Relaxed structures: Fe3Ga2

Films of Fe3Ga2 with (10-11) faces were cut to different thicknesses. Each has the bulk's composition, and bare surfaces. The in-plane lattice was held at the bulk's, and all atoms relaxed.

Fe3Ga2 (R-3m), spin-polarized, relaxed in PBEsol:
{"group": "R-3m", "cell": {"a": 4.941, "c": 18.418}, "sites": [["Fe", "18h", 0.0015, 0.5008, 0.111], ["Ga", "6c", 0, 0, 0.1024], ["Ga", "6c", 0, 0, 0.3333]]}

The (10-11) surface of Fe3Ga2 (R-3m), 4.2 Å film, spin-polarized, relaxed in r2SCAN:
10
Lattice="6.9461 0.0363 0 -1.8255 4.6572 0 0 0 16.3149" pbc="T T F"
Ga 3.058 3.885 6.319
Fe 4.34 1.701 6.541
Fe 1.998 2.099 7.736
Fe 1.066 4.475 7.736
Ga -0.45 2.51 7.975
Ga 0.464 0.182 8.339
Fe 4.963 0.629 8.579
Fe 4.068 2.911 8.579
Fe 2.621 1.027 9.774
Ga 2.077 3.5 9.996

The (10-11) surface of Fe3Ga2 (R-3m), 4.2 Å film, spin-polarized, relaxed in PBEsol:
10
Lattice="6.7698 -0.0001 0 -1.8033 4.6005 0 0 0 16.3149" pbc="T T F"
Ga 3.06 3.853 6.369
Fe 4.002 1.569 6.666
Ga -0.544 2.441 7.658
Fe 1.88 2.101 7.773
Fe 1.004 4.336 7.773
Fe 4.89 0.552 8.542
Fe 3.962 2.918 8.542
Ga 0.544 0.213 8.657
Fe 2.768 1.085 9.649
Ga 1.907 3.401 9.946

The (10-11) surface of Fe3Ga2 (R-3m), 8.3 Å film, spin-polarized, relaxed in r2SCAN:
20
Lattice="6.9461 0.0363 0 -1.8255 4.6572 0 0 0 20.4831" pbc="T T F"
Ga 3.035 3.876 6.267
Fe 4.232 1.659 6.461
Ga -0.499 2.491 7.573
Fe 1.981 2.118 7.759
Fe 1.067 4.45 7.759
Fe 5.013 0.629 8.469
Fe 4.105 2.945 8.469
Ga 0.594 0.233 8.733
Fe 2.804 1.099 9.879
Ga 1.805 3.394 9.907
Ga 5.169 2.026 10.577
Fe 4.171 4.321 10.604
Ga 1.26 0.494 11.75
Fe 3.787 0.134 12.015
Fe 2.87 2.475 12.015
Fe 5.907 0.97 12.724
Fe 4.993 3.303 12.724
Ga 0.527 2.893 12.91
Fe 2.742 3.761 14.022
Ga 3.939 1.544 14.216

The (10-11) surface of Fe3Ga2 (R-3m), 8.3 Å film, spin-polarized, relaxed in PBEsol:
20
Lattice="6.7698 -0.0001 0 -1.8033 4.6005 0 0 0 20.4831" pbc="T T F"
Ga 3.023 3.839 6.561
Fe 3.817 1.496 6.77
Ga -0.639 2.403 7.576
Fe 1.782 2.066 7.758
Fe 0.908 4.296 7.758
Fe 4.874 0.574 8.667
Fe 3.965 2.891 8.667
Ga 0.542 0.213 8.79
Fe 2.719 1.066 9.739
Ga 1.678 3.312 9.86
Ga 5.091 1.996 10.624
Fe 4.051 4.242 10.744
Ga 1.261 0.494 11.693
Fe 3.699 0.133 11.816
Fe 2.804 2.416 11.816
Fe 5.862 1.012 12.725
Fe 4.988 3.241 12.725
Ga 0.639 2.904 12.907
Fe 2.953 3.811 13.713
Ga 3.747 1.469 13.922

The (10-11) surface of Fe3Ga2 (R-3m), 12.5 Å film, spin-polarized, relaxed in r2SCAN:
30
Lattice="6.9461 0.0363 0 -1.8255 4.6572 0 0 0 24.6513" pbc="T T F"
Ga 3.131 3.914 6.225
Fe 4.31 1.69 6.42
Ga -0.42 2.522 7.54
Fe 2.057 2.149 7.687
Fe 1.144 4.479 7.687
Fe 5.096 0.657 8.419
Fe 4.185 2.981 8.419
Ga 0.67 0.263 8.717
Fe 2.879 1.128 9.792
Ga 1.845 3.41 9.835
Ga 5.193 2.036 10.568
Fe 4.195 4.331 10.562
Ga 1.272 0.499 11.579
Fe 3.778 0.118 11.949
Fe 2.851 2.481 11.949
Fe 5.963 0.974 12.702
Fe 5.037 3.337 12.702
Ga 0.596 2.92 13.072
Ga 3.621 1.419 14.083
Fe 2.794 3.782 14.089
Ga 0.023 0.009 14.817
Fe 5.935 2.326 14.859
Ga 1.198 3.156 15.934
Fe 4.629 0.474 16.233
Fe 3.718 2.798 16.233
Fe -0.189 1.27 16.965
Fe -1.102 3.597 16.965
Ga 2.289 0.897 17.111
Fe 4.504 1.765 18.231
Ga 3.858 4.199 18.427

The (10-11) surface of Fe3Ga2 (R-3m), 12.5 Å film, spin-polarized, relaxed in PBEsol:
30
Lattice="6.7698 -0.0001 0 -1.8033 4.6005 0 0 0 24.6513" pbc="T T F"
Ga 3.002 3.83 6.567
Fe 3.785 1.484 6.781
Ga -0.674 2.39 7.557
Fe 1.742 2.07 7.765
Fe 0.882 4.266 7.765
Fe 4.856 0.574 8.678
Fe 3.952 2.879 8.678
Ga 0.524 0.205 8.811
Fe 2.702 1.059 9.732
Ga 1.658 3.304 9.886
Ga 5.044 1.977 10.681
Fe 4.001 4.222 10.733
Ga 1.198 0.469 11.647
Fe 3.656 0.114 11.866
Fe 2.76 2.401 11.866
Fe 5.813 0.959 12.785
Fe 4.917 3.247 12.785
Ga 0.606 2.891 13.004
Fe 2.769 3.739 13.918
Ga 3.528 1.383 13.971
Ga 0.145 0.057 14.765
Fe -0.899 2.301 14.919
Ga 1.279 3.155 15.841
Fe 4.621 0.482 15.973
Fe 3.717 2.786 15.973
Fe 0.061 1.29 16.887
Fe -0.882 3.695 16.887
Ga 2.477 0.971 17.094
Fe 4.787 1.877 17.87
Ga 3.767 4.13 18.084

The (10-11) surface of Fe3Ga2 (R-3m), 16.7 Å film, spin-polarized, relaxed in r2SCAN:
40
Lattice="6.9461 0.0363 0 -1.8255 4.6572 0 0 0 28.8196" pbc="T T F"
Ga 3.171 3.929 6.182
Fe 4.368 1.712 6.378
Ga -0.377 2.539 7.498
Fe 2.102 2.162 7.637
Fe 1.186 4.5 7.637
Fe 5.137 0.673 8.38
Fe 4.227 2.997 8.38
Ga 0.712 0.279 8.66
Fe 2.925 1.146 9.735
Ga 1.894 3.429 9.781
Ga 5.248 2.057 10.522
Fe 4.254 4.354 10.519
Ga 1.334 0.523 11.544
Fe 3.838 0.141 11.882
Fe 2.911 2.504 11.882
Fe 6.023 1.001 12.658
Fe 5.099 3.359 12.658
Ga 0.652 2.942 13.011
Ga 3.669 1.438 14.013
Fe 2.851 3.804 14.01
Ga 0.038 0.015 14.807
Fe 5.977 2.343 14.809
Ga 1.231 3.169 15.809
Fe 4.631 0.489 16.161
Fe 3.73 2.788 16.161
Fe -0.13 1.312 16.938
Fe -1.029 3.606 16.938
Ga 2.374 0.931 17.275
Fe 4.574 1.793 18.3
Ga 3.58 4.09 18.297
Ga -0.012 2.682 19.039
Fe 0.783 0.307 19.084
Ga 2.996 1.174 20.16
Fe 5.517 0.816 20.44
Fe 4.602 3.15 20.44
Fe 0.697 1.611 21.183
Fe -0.22 3.949 21.183
Ga 2.259 3.572 21.321
Fe 4.46 4.435 22.442
Ga 5.657 2.218 22.637

The (10-11) surface of Fe3Ga2 (R-3m), 16.7 Å film, spin-polarized, relaxed in PBEsol:
40
Lattice="6.7698 -0.0001 0 -1.8033 4.6005 0 0 0 28.8196" pbc="T T F"
Ga 3.002 3.83 6.572
Fe 3.782 1.482 6.78
Ga -0.676 2.389 7.556
Fe 1.739 2.069 7.766
Fe 0.878 4.264 7.766
Fe 4.854 0.575 8.68
Fe 3.952 2.876 8.68
Ga 0.521 0.204 8.812
Fe 2.698 1.058 9.734
Ga 1.655 3.303 9.887
Ga 5.039 1.975 10.69
Fe 3.997 4.22 10.729
Ga 1.192 0.467 11.649
Fe 3.648 0.109 11.871
Fe 2.751 2.399 11.871
Fe 5.808 0.946 12.795
Fe 4.904 3.253 12.795
Ga 0.595 2.887 13.02
Fe 2.75 3.732 13.929
Ga 3.51 1.376 13.99
Ga 0.096 0.038 14.83
Fe 5.823 2.282 14.891
Ga 1.208 3.127 15.799
Fe 4.568 0.467 16.025
Fe 3.669 2.761 16.025
Fe -0.042 1.304 16.948
Fe -0.948 3.615 16.948
Ga 2.414 0.946 17.171
Fe 4.576 1.794 18.09
Ga 3.534 4.039 18.129
Ga 0.148 2.712 18.932
Fe 0.908 0.356 19.086
Ga 3.085 1.209 20.008
Fe 5.522 0.838 20.14
Fe 4.621 3.138 20.14
Fe 0.925 1.75 21.054
Fe 0.064 3.945 21.054
Ga 2.479 3.626 21.264
Fe 4.791 4.532 22.04
Ga 5.571 2.184 22.247
